Relaxed point defects in InVTe2O8 (P21/c)

Each is one defect in a periodic cell, named by the atoms that it adds and removes. Nearby atoms may have rearranged, and its site needn't be the most stable one. Unless it was free, the lattice is the bulk crystal's, which may come from another functional.

One interstitial H atom (HIn8O64Te16V8, charge +1), loosely relaxed in r2SCAN+rVV10:
97
Lattice="7.8314 -5.1218 -0.0224 7.8314 5.1218 -0.0224 1.1735 0 16.5864" pbc="T T T"
O 10.351 -2.904 0.426
O 10.264 2.16 0.439
O 7.634 -3.116 1.076
Te 8.957 -1.754 1.092
O 7.561 2.02 1.088
Te 8.873 3.378 1.083
V 5.099 -1.52 1.196
V 12.967 -1.512 1.243
O 3.739 -0.632 1.363
O 11.636 -0.574 1.397
O 6.455 -0.567 1.581
O 14.356 -0.582 1.608
O 4.995 -2.927 2.291
O 4.98 2.181 2.29
In 6.867 -3.959 2.897
O 9.443 -2.27 2.884
In 6.857 1.127 2.896
O 9.4 2.877 2.862
O 8.571 0.154 3.524
O 0.731 0.173 3.583
Te 11.432 1.215 3.613
Te 3.585 1.185 3.655
O 5.254 0.335 4.108
O 13.082 0.338 4.076
O 7.074 -2.213 4.156
O 7.058 2.889 4.161
Te 8.74 -1.351 4.613
Te 8.716 3.765 4.617
O 11.594 -2.404 4.679
O 11.611 2.728 4.687
O 10.694 0.304 5.339
In 5.479 -1.415 5.383
In 13.291 -1.421 5.351
O 2.894 0.284 5.381
O 15.159 -0.36 5.915
O 7.342 -0.337 5.936
O 5.926 -3.1 6.689
O 5.891 2.014 6.689
O 8.647 -3.225 6.883
O 8.613 1.936 6.885
V 7.261 -4.088 7.048
O 12.512 -0.551 7.141
Te 11.152 0.794 7.143
V 7.246 1.048 7.051
O 4.708 -0.563 7.192
Te 3.34 0.78 7.186
O 2.004 -0.443 7.813
O 9.807 -0.411 7.79
O 7.008 0.41 8.741
O 14.838 0.39 8.704
Te 5.639 -0.787 9.325
Te 13.449 -0.79 9.29
O 4.316 0.567 9.403
O 12.122 0.566 9.36
V 9.572 -1.035 9.478
V 9.594 4.068 9.481
O 8.217 -1.936 9.652
O 8.252 3.15 9.659
O 10.92 -2.003 9.842
O 10.966 3.13 9.861
O 1.65 0.344 10.612
O 9.478 0.355 10.614
O 13.963 -0.323 11.118
In 11.356 1.433 11.147
O 6.17 -0.329 11.182
In 3.5 1.409 11.168
O 5.208 2.394 11.788
Te 8.095 -3.777 11.913
O 5.235 -2.744 11.872
Te 8.118 1.367 11.899
O 9.753 -2.9 12.369
O 3.759 -0.366 12.448
O 11.565 -0.33 12.403
O 9.763 2.24 12.39
Te 5.465 -1.177 12.841
Te 13.25 -1.198 12.798
O 16.125 -0.14 12.998
O 8.295 -0.08 13.074
O 7.382 -2.83 13.635
In 9.98 -1.151 13.619
O 7.295 2.322 13.604
In 9.998 3.982 13.67
O 11.845 -2.194 14.214
O 11.845 2.819 14.299
O 2.689 0.513 15.004
O 10.582 0.479 15.042
O 5.415 0.773 15.223
O 13.318 0.567 15.318
Te 7.885 -3.309 15.443
O 9.223 -1.961 15.431
V 11.803 1.526 15.426
V 3.968 1.563 15.37
Te 7.719 1.843 15.407
O 9.158 3.107 15.411
H 13.401 -0.37 15.558
O 6.495 -2.143 16.079
O 6.468 3.169 16.08

One interstitial H atom (HIn8O64Te16V8, charge -1), loosely relaxed in r2SCAN+rVV10:
97
Lattice="7.8314 -5.1218 -0.0224 7.8314 5.1218 -0.0224 1.1735 0 16.5864" pbc="T T T"
O 10.343 -2.938 0.431
O 10.286 2.19 0.465
O 7.656 -3.118 1.078
Te 8.979 -1.74 1.069
O 7.596 2.016 1.093
Te 8.908 3.387 1.078
V 5.089 -1.511 1.191
V 12.936 -1.493 1.227
O 3.725 -0.62 1.373
O 11.559 -0.595 1.391
O 6.458 -0.564 1.567
O 14.326 -0.551 1.582
O 4.985 -2.931 2.302
O 4.967 2.153 2.294
In 6.86 -3.96 2.874
O 9.46 -2.233 2.879
In 6.846 1.138 2.874
O 9.422 2.903 2.88
O 0.715 0.193 3.602
O 8.549 0.176 3.552
Te 3.6 1.207 3.611
Te 11.433 1.222 3.591
O 7.071 -2.21 4.144
O 5.25 0.327 4.095
O 13.077 0.336 4.068
O 7.058 2.903 4.149
Te 8.734 -1.346 4.616
Te 8.72 3.774 4.614
O 11.607 -2.41 4.679
O 11.608 2.723 4.684
O 10.696 0.3 5.335
In 5.471 -1.413 5.38
In 13.294 -1.417 5.353
O 2.879 0.29 5.368
O 7.337 -0.367 5.949
O 15.155 -0.372 5.93
O 5.906 -3.105 6.674
O 5.905 2.02 6.683
O 8.643 -3.221 6.868
O 8.643 1.907 6.869
V 7.252 -4.078 7.048
O 12.507 -0.559 7.139
Te 11.151 0.788 7.138
V 7.254 1.045 7.052
O 4.696 -0.561 7.172
Te 3.338 0.78 7.165
O 2.001 -0.442 7.81
O 9.817 -0.431 7.785
O 7.012 0.435 8.747
O 14.827 0.424 8.713
Te 13.473 -0.789 9.325
Te 5.674 -0.788 9.386
O 4.326 0.553 9.409
O 12.134 0.56 9.37
V 9.574 -1.048 9.478
V 9.583 4.071 9.48
O 8.192 -1.919 9.66
O 8.208 3.192 9.657
O 10.924 -2.022 9.839
O 10.938 3.108 9.853
O 1.658 0.365 10.61
O 9.487 0.361 10.602
O 13.982 -0.318 11.137
O 6.171 -0.325 11.199
In 3.517 1.407 11.17
In 11.358 1.427 11.153
O 5.234 -2.724 11.838
O 5.222 2.393 11.794
Te 8.105 -3.771 11.917
Te 8.109 1.348 11.9
O 9.763 -2.89 12.377
O 11.584 -0.335 12.403
O 9.758 2.23 12.387
O 3.761 -0.347 12.453
Te 13.25 -1.219 12.834
Te 5.418 -1.22 12.928
O 8.298 -0.118 13.041
O 16.143 -0.149 12.984
O 7.373 -2.866 13.646
In 10 -1.135 13.65
O 7.328 2.29 13.623
In 10.006 3.973 13.68
O 11.874 -2.171 14.221
O 11.868 2.893 14.237
O 2.655 0.531 14.997
O 10.508 0.479 15.022
O 13.322 0.575 15.25
O 5.426 0.744 15.21
O 9.204 -1.981 15.434
V 3.98 1.541 15.367
V 11.769 1.531 15.41
Te 7.766 1.8 15.431
O 9.165 3.125 15.437
Te 7.873 -3.349 15.454
H 13.392 -0.341 15.595
O 6.505 -2.152 16.087
O 6.493 3.12 16.096

One interstitial H atom (HIn8O64Te16V8, atomic moments summing to 0.9 μB), loosely relaxed in r2SCAN+rVV10:
97
Lattice="7.8314 -5.1218 -0.0224 7.8314 5.1218 -0.0224 1.1735 0 16.5864" pbc="T T T"
O 10.32 -2.981 0.417
O 10.358 2.211 0.479
Te 8.93 -1.801 1.028
O 7.61 -3.158 1.074
O 11.698 -0.63 1.143
O 7.644 2.021 1.091
Te 8.999 3.37 1.136
V 13.05 -1.564 1.153
V 5.09 -1.522 1.204
O 3.747 -0.609 1.415
O 6.463 -0.579 1.587
O 14.358 -0.583 1.612
O 5.003 -2.934 2.29
O 5.006 2.181 2.269
O 9.441 -2.236 2.845
In 6.875 -3.971 2.896
In 6.869 1.141 2.876
O 9.472 2.88 2.923
O 0.737 0.179 3.619
O 8.573 0.188 3.556
Te 3.599 1.201 3.645
Te 11.444 1.204 3.621
O 7.081 -2.207 4.142
O 13.105 0.338 4.083
O 5.268 0.35 4.103
O 7.088 2.901 4.168
O 11.617 -2.37 4.637
Te 8.749 -1.349 4.592
O 11.62 2.732 4.665
Te 8.739 3.774 4.658
In 5.486 -1.416 5.369
In 13.311 -1.423 5.361
O 2.902 0.331 5.378
O 10.733 0.314 5.352
O 7.355 -0.367 5.946
O 15.174 -0.373 5.959
O 5.874 -3.137 6.654
O 5.873 1.98 6.663
O 8.583 -3.165 6.862
O 8.597 1.95 6.857
V 7.247 1.041 7.038
V 7.238 -4.072 7.058
O 4.706 -0.59 7.159
O 12.541 -0.573 7.155
Te 3.398 0.772 7.201
Te 11.213 0.784 7.166
O 1.993 -0.393 7.809
O 9.833 -0.396 7.794
O 7.036 0.453 8.734
O 14.833 0.475 8.744
Te 5.732 -0.772 9.433
Te 13.524 -0.769 9.39
O 4.333 0.533 9.405
O 12.138 0.543 9.39
V 9.574 -1.036 9.47
V 9.545 4.08 9.457
O 8.183 -1.897 9.625
O 8.137 3.247 9.62
O 10.895 -2.039 9.83
O 10.842 3.058 9.809
O 1.666 0.334 10.621
O 9.501 0.326 10.615
O 13.982 -0.257 11.197
O 6.229 -0.242 11.192
In 3.54 1.427 11.167
In 11.377 1.427 11.167
O 5.237 -2.61 11.707
O 5.224 2.461 11.803
Te 8.091 -3.785 11.89
Te 8.098 1.348 11.902
O 9.746 -2.907 12.369
O 3.797 -0.279 12.441
O 9.771 2.218 12.363
O 11.592 -0.3 12.478
Te 5.417 -1.214 12.949
Te 13.241 -1.201 12.922
O 8.293 -0.131 13.029
O 16.118 -0.149 12.984
O 7.283 -2.903 13.617
In 9.969 -1.184 13.64
O 7.407 2.263 13.65
In 10.016 4.002 13.581
O 11.886 2.923 14.097
O 11.852 -2.233 14.207
O 2.601 0.486 14.994
O 10.329 0.355 15.091
O 5.319 0.663 15.231
O 13.053 0.654 15.265
V 11.452 1.613 15.325
O 9.448 2.885 15.344
Te 7.757 -3.369 15.429
O 9.173 -2.1 15.398
V 3.916 1.497 15.355
Te 7.928 1.704 15.421
O 6.501 -2.084 16.078
H 13.056 0.097 16.077
O 6.708 3.043 16.055
